Relaxed point defects in KMoO2 (R-3m)

Each is one defect in a periodic cell, named by the atoms that it adds and removes. Nearby atoms may have rearranged, and its site needn't be the most stable one. Unless it was free, the lattice is the bulk crystal's, which may come from another functional.

One Mo vacancy (K24Mo23O48), relaxed in r2SCAN+U:
95
Lattice="6.4944 -7.5637 5.9506 0 -15.1274 11.9013 0 -1.9249 -11.9452" pbc="T T T"
O 1.632 -4.748 -7.887
K 1.593 -6.62 -5.989
K 3.193 -9.455 -5.94
O 3.214 -11.394 -4.091
O 6.452 -11.387 -4.098
O 1.637 -8.532 -4.072
O 4.891 -8.539 -4.08
O 1.837 -3.085 -4.079
O 3.181 -5.679 -4.049
Mo 1.59 -10.429 -3.012
Mo 4.834 -10.429 -3.012
Mo 0.025 -7.576 -3
Mo 3.267 -7.571 -2.998
Mo 1.553 -4.666 -2.993
O 1.638 -12.325 -1.952
O 1.652 -6.579 -1.955
O 4.891 -12.318 -1.944
O 3.214 -9.463 -1.932
O 6.453 -9.47 -1.926
O 0.073 -4.092 -1.872
K 3.193 -11.401 -0.084
K 1.572 -2.783 -0.089
K 3.302 -17.018 0.01
K 1.593 -14.236 -0.035
K 4.848 -14.199 -0.043
K 0.016 -11.363 -0.021
K 6.457 -11.311 0.048
K 1.63 -8.525 -0.027
K 0.004 -5.758 0.039
K 3.247 -5.672 -0.011
K 4.916 -8.509 0.051
O 4.579 -10.468 1.829
O 6.463 -18.951 1.857
O 3.207 -18.947 1.861
O 1.632 -16.109 1.862
O 4.906 -16.099 1.877
O 3.199 -13.26 1.878
O 6.466 -13.244 1.875
O 1.678 -10.381 1.931
O 3.227 -7.593 1.879
O 1.645 -4.739 1.897
Mo 1.576 -17.992 2.938
Mo 4.838 -17.992 2.939
Mo 3.261 -15.152 2.948
Mo 0.02 -15.15 2.951
Mo 1.595 -12.295 2.958
Mo 4.833 -12.307 2.955
Mo 0.015 -9.466 2.961
Mo 3.357 -9.466 2.96
Mo 1.595 -6.637 2.964
Mo 4.833 -6.625 2.967
Mo 0.02 -3.782 2.97
O 4.907 -19.885 4
O 3.206 -17.038 4.016
O 6.464 -17.034 4.02
O 1.645 -14.193 4.025
O 4.889 -14.199 4.017
O 3.228 -11.339 4.043
O 1.677 -8.551 3.991
O 3.199 -5.672 4.044
O 4.579 -8.464 4.092
K 4.849 -21.786 5.921
K 3.302 -18.967 5.867
K 4.841 -16.101 5.921
K 3.247 -13.26 5.932
K 0.004 -13.174 5.882
K 1.63 -10.407 5.948
K 4.916 -10.423 5.871
K 0.016 -7.569 5.942
K 6.457 -7.622 5.873
K 1.572 -16.149 6.01
O 6.458 -20.814 7.833
O 4.891 -17.995 7.831
O 6.457 -15.155 7.844
O 3.202 -15.15 7.816
O 0.073 -14.84 7.794
O 4.889 -12.305 7.84
O 1.652 -12.353 7.876
Mo 4.827 -19.866 8.911
Mo 3.273 -17.03 8.911
Mo 1.553 -14.267 8.915
Mo 4.827 -14.193 8.912
Mo 0.025 -11.356 8.921
Mo 3.267 -11.361 8.919
O 4.889 -21.754 9.982
O 3.202 -18.911 10.006
O 6.457 -18.905 9.979
O 4.891 -16.064 9.991
O 1.837 -15.847 10.001
O 3.18 -13.253 9.97
O 6.458 -13.245 9.989
K 4.841 -17.959 11.901
O 4.89 -19.86 13.806
Mo 3.261 -18.908 14.874
O 6.466 -20.816 15.947
